Relaxed point defects in MgS (Fm-3m)

Each is one defect in a periodic cell, named by the atoms that it adds and removes. Nearby atoms may have rearranged, and its site needn't be the most stable one. Unless it was free, the lattice is the bulk crystal's, which may come from another functional.

Sc in place of one Mg atom (Mg26S27Sc, charge +1), loosely relaxed in r2SCAN:
54
Lattice="-7.8046 0 7.8046 0 7.8046 7.8046 -7.8046 7.8046 0" pbc="T T T"
Mg -5.198 2.605 2.597
S -2.596 2.599 2.594
S -5.207 5.211 2.59
Mg -2.602 5.201 2.6
S -7.811 7.805 2.596
Mg -7.801 2.632 5.17
S -5.204 2.599 5.201
Mg -2.6 2.604 5.197
S -7.801 5.211 5.206
Mg -5.198 5.201 5.195
S -2.594 5.209 5.204
S -10.394 7.805 5.208
Mg -7.802 7.804 5.23
S -5.208 7.804 5.205
S -7.802 10.396 5.207
Sc -7.802 0 7.802
Mg -10.433 2.63 7.802
S -7.801 2.602 7.801
Mg -5.172 2.631 7.798
S -10.397 5.21 7.8
Mg -7.803 5.238 7.799
S -5.21 5.211 7.798
Mg -2.629 5.174 7.802
S -13.005 7.806 7.793
Mg -10.368 7.804 7.8
S -7.8 7.805 7.797
Mg -5.234 7.804 7.8
S -2.598 7.803 7.807
S -10.396 10.398 7.8
Mg -7.803 10.373 7.8
S -5.209 10.398 7.798
S -7.805 13.008 7.8
Mg -7.804 2.629 10.431
S -7.802 5.21 10.393
Mg -12.978 7.806 10.431
S -10.4 7.804 10.395
Mg -7.804 7.805 10.366
S -5.212 7.805 10.392
Mg -2.628 7.804 10.43
S -13.01 10.4 10.395
Mg -10.407 10.408 10.404
S -7.802 10.399 10.394
Mg -13.003 13.005 10.402
S -10.4 13.009 10.398
Mg -7.804 12.979 10.431
Mg -10.434 7.805 12.974
S -7.795 7.804 13.002
Mg -5.171 7.804 12.974
Mg -13.003 10.407 12.999
S -10.398 10.4 13.01
Mg -15.605 12.977 12.975
S -13.007 13.009 13.005
Mg -10.405 13.006 13
Mg -12.978 12.978 15.602

Sc in place of one Mg atom (Mg26S27Sc, charge -1, atomic moments summing to 1 μB), relaxed in r2SCAN:
54
Lattice="-7.8046 0 7.8046 0 7.8046 7.8046 -7.8046 7.8046 0" pbc="T T T"
S -2.6 2.618 2.599
S -5.207 5.214 2.589
S -7.838 7.802 2.648
Mg -5.19 0 5.191
Mg -7.8 2.596 5.207
S -5.198 2.617 5.192
Mg -2.601 2.602 5.2
S -7.802 5.204 5.196
Mg -5.198 5.209 5.198
S -2.593 5.21 5.2
S -10.406 7.804 5.194
Mg -7.807 7.806 5.19
S -5.196 7.801 5.19
Mg -2.565 7.804 5.238
S -7.804 10.409 5.194
Mg -5.198 10.397 5.202
Mg -5.215 2.587 7.798
S -7.8 2.659 7.798
S -10.405 5.201 7.797
Mg -7.801 5.198 7.8
S -5.198 5.2 7.799
Mg -2.586 5.217 7.802
S -12.946 7.809 7.763
Mg -10.418 7.805 7.795
S -7.802 7.805 7.8
Mg -5.187 7.804 7.805
S -2.659 7.8 7.836
S -10.407 10.409 7.799
Mg -7.804 10.411 7.8
S -5.201 10.408 7.803
S -7.805 12.949 7.802
Mg -7.803 2.593 10.391
Mg -10.406 5.212 10.398
S -7.801 5.2 10.405
Mg -5.2 5.202 10.398
Mg -13.04 7.805 10.361
S -10.408 7.807 10.409
Mg -7.798 7.803 10.409
S -5.199 7.805 10.406
Mg -2.611 7.804 10.409
S -13.011 10.399 10.4
Mg -10.406 10.399 10.401
S -7.802 10.404 10.404
Mg -5.2 10.409 10.398
S -10.407 12.991 10.408
Mg -7.805 13.013 10.392
Mg -7.801 5.212 13.013
S -7.766 7.807 12.952
S -10.397 10.395 13.01
S -13.004 12.991 12.999
Mg -10.404 13.005 13.006
Sc -7.802 7.804 15.605
Mg -10.387 10.386 15.606
Mg -13.023 13.028 15.602

Sc in place of one Mg atom (Mg26S27Sc, atomic moments summing to 0.7 μB), relaxed in r2SCAN:
54
Lattice="-7.8046 0 7.8046 0 7.8046 7.8046 -7.8046 7.8046 0" pbc="T T T"
Mg -5.199 2.6 2.599
S -2.6 2.613 2.597
Mg -7.806 5.2 2.612
S -5.207 5.21 2.591
S -7.821 7.805 2.644
Mg -7.806 10.409 2.612
S -5.201 2.613 5.198
Mg -2.601 2.599 5.196
S -7.804 5.199 5.203
Mg -5.199 5.21 5.196
S -2.594 5.209 5.203
S -10.405 7.804 5.197
Mg -7.806 7.805 5.198
S -5.2 7.804 5.198
S -7.804 10.409 5.203
S -7.802 2.625 7.8
Mg -12.989 5.2 7.796
S -10.399 5.2 7.798
Mg -7.803 5.214 7.8
S -5.206 5.2 7.801
Mg -2.615 5.2 7.804
S -12.959 7.805 7.782
Mg -10.404 7.805 7.797
S -7.802 7.805 7.799
Mg -5.201 7.804 7.804
S -2.646 7.804 7.819
Mg -12.99 10.409 7.796
S -10.398 10.409 7.798
Mg -7.802 10.395 7.8
S -5.206 10.409 7.801
Mg -2.615 10.409 7.804
S -7.803 12.984 7.799
Mg -10.406 5.21 10.403
S -7.801 5.2 10.396
Mg -5.199 5.205 10.403
Mg -13.021 7.805 10.386
S -10.405 7.804 10.403
Mg -7.799 7.804 10.401
S -5.2 7.805 10.403
Mg -2.603 7.804 10.405
S -13.01 10.4 10.396
Mg -10.406 10.399 10.403
S -7.8 10.409 10.396
S -10.404 12.995 10.402
Mg -7.799 5.2 12.987
Mg -10.389 7.804 13.019
S -7.784 7.804 12.956
Mg -5.198 7.804 12.999
Mg -13.003 10.399 13.001
S -10.398 10.399 13.009
Mg -7.799 10.409 12.987
S -13.005 12.996 13.003
Mg -10.406 13.009 13.001
Sc -7.803 7.804 15.605
